Relaxed crystal structures

Mg2Rh3Ga (Cmmm), relaxed in r2SCAN:
{"group": "Cmmm", "cell": {"a": 4.315, "b": 12.936, "c": 3.053}, "sites": [["Mg", "4i", 0, 0.3309, 0], ["Rh", "2c", 0.5, 0, 0.5], ["Rh", "4j", 0, 0.1592, 0.5], ["Ga", "2a", 0, 0, 0]]}

Mg2Rh3Al (Cmmm), relaxed in r2SCAN:
{"group": "Cmmm", "cell": {"a": 4.321, "b": 12.931, "c": 3.037}, "sites": [["Mg", "4i", 0, 0.3314, 0], ["Rh", "2c", 0.5, 0, 0.5], ["Rh", "4j", 0, 0.1589, 0.5], ["Al", "2a", 0, 0, 0]]}

ScRh3Ga2 (Cmmm), relaxed in r2SCAN:
{"group": "Cmmm", "cell": {"a": 4.26, "b": 12.729, "c": 3.183}, "sites": [["Sc", "2a", 0, 0, 0], ["Rh", "2c", 0.5, 0, 0.5], ["Rh", "4j", 0, 0.1726, 0.5], ["Ga", "4i", 0, 0.336, 0]]}

Rh3Cd2Sn (Cmmm), relaxed in r2SCAN:
{"group": "Cmmm", "cell": {"a": 4.534, "b": 13.59, "c": 3.18}, "sites": [["Rh", "2a", 0, 0, 0], ["Rh", "4i", 0, 0.3437, 0], ["Cd", "4j", 0, 0.1734, 0.5], ["Sn", "2c", 0.5, 0, 0.5]]}

Mg2Rh3Zn (Cmmm), relaxed in r2SCAN:
{"group": "Cmmm", "cell": {"a": 4.298, "b": 12.919, "c": 3.07}, "sites": [["Mg", "4i", 0, 0.3325, 0], ["Rh", "2c", 0.5, 0, 0.5], ["Rh", "4j", 0, 0.1615, 0.5], ["Zn", "2a", 0, 0, 0]]}

Mg2Rh3Si (Cmmm), relaxed in r2SCAN:
{"group": "Cmmm", "cell": {"a": 4.321, "b": 12.8, "c": 2.991}, "sites": [["Mg", "4i", 0, 0.3289, 0], ["Rh", "2c", 0.5, 0, 0.5], ["Rh", "4j", 0, 0.1509, 0.5], ["Si", "2a", 0, 0, 0]]}

Mg2Rh3Sn (Cmmm), relaxed in r2SCAN:
{"group": "Cmmm", "cell": {"a": 4.41, "b": 13.213, "c": 3.153}, "sites": [["Mg", "4i", 0, 0.3297, 0], ["Rh", "2c", 0.5, 0, 0.5], ["Rh", "4j", 0, 0.164, 0.5], ["Sn", "2a", 0, 0, 0]]}
